Relaxed structures: Fm-3m Pt(110) on F-43m BeTe(110)

2 cells of Pt(110) on 1 of BeTe(110), with [001] along [1-10]; the film is strained by +1.4% and +1.4% in the plane and −1.4% along its normal. The learned potential PET-MAD placed the film on the substrate, for up to three pairs of terminations. DFT then relaxed up to 6 Å on each side of the interface, with the rest of the substrate held and the rest of the film rigid, and the same atoms of each slab alone.

The interface (Be10Pt18Te10), relaxed in r2SCAN+rVV10:
38
Lattice="3.9915 0 0 0 5.6448 0 0 0 44.8" pbc="T T F"
Te 0.005 1.301 7.113
Be 2.001 2.413 7.754
Be 0.002 0.013 9.194
Te 1.998 4.237 9.277
Te 0.002 1.399 11.241
Be 1.998 2.812 11.268
Be 0 0 13.238
Te 1.996 4.234 13.238
Te 0 1.411 15.234
Be 1.996 2.822 15.234
Be 0 0 17.229
Te 1.996 4.234 17.229
Te 0 1.411 19.225
Be 1.996 2.822 19.225
Be 3.979 0.002 21.239
Te 1.982 4.249 21.183
Be 1.959 2.773 23.079
Te 3.989 1.385 23.286
Te 2.759 4.084 24.976
Be 3.812 0.876 25.928
Pt 1.761 5.601 26.779
Pt 1.94 2.663 26.909
Pt 3.911 1.296 28.229
Pt 3.893 4.105 28.252
Pt 1.912 2.705 29.648
Pt 1.889 5.53 29.593
Pt 3.886 1.3 30.975
Pt 3.873 4.137 30.984
Pt 1.877 2.723 32.362
Pt 1.877 5.545 32.362
Pt 3.873 1.311 33.701
Pt 3.873 4.134 33.701
Pt 1.879 2.723 35.05
Pt 1.879 5.545 35.05
Pt 3.881 1.31 36.556
Pt 3.881 4.133 36.556
Pt 1.886 2.72 37.678
Pt 1.886 5.542 37.678

The strained slab of Fm-3m Pt(110) alone (Pt18), relaxed in r2SCAN+rVV10:
18
Lattice="3.9915 0 0 0 5.6448 0 0 0 24" pbc="T T F"
Pt 1.845 2.73 6.697
Pt 1.845 5.552 6.697
Pt 3.84 1.316 7.815
Pt 3.84 4.138 7.815
Pt 1.84 2.721 9.324
Pt 1.84 5.543 9.324
Pt 3.834 1.308 10.634
Pt 3.834 4.131 10.634
Pt 1.837 2.721 12.014
Pt 1.837 5.543 12.014
Pt 3.834 1.309 13.352
Pt 3.834 4.131 13.352
Pt 1.84 2.72 14.701
Pt 1.84 5.543 14.701
Pt 3.841 1.308 16.207
Pt 3.841 4.131 16.207
Pt 1.846 2.718 17.329
Pt 1.846 5.54 17.329
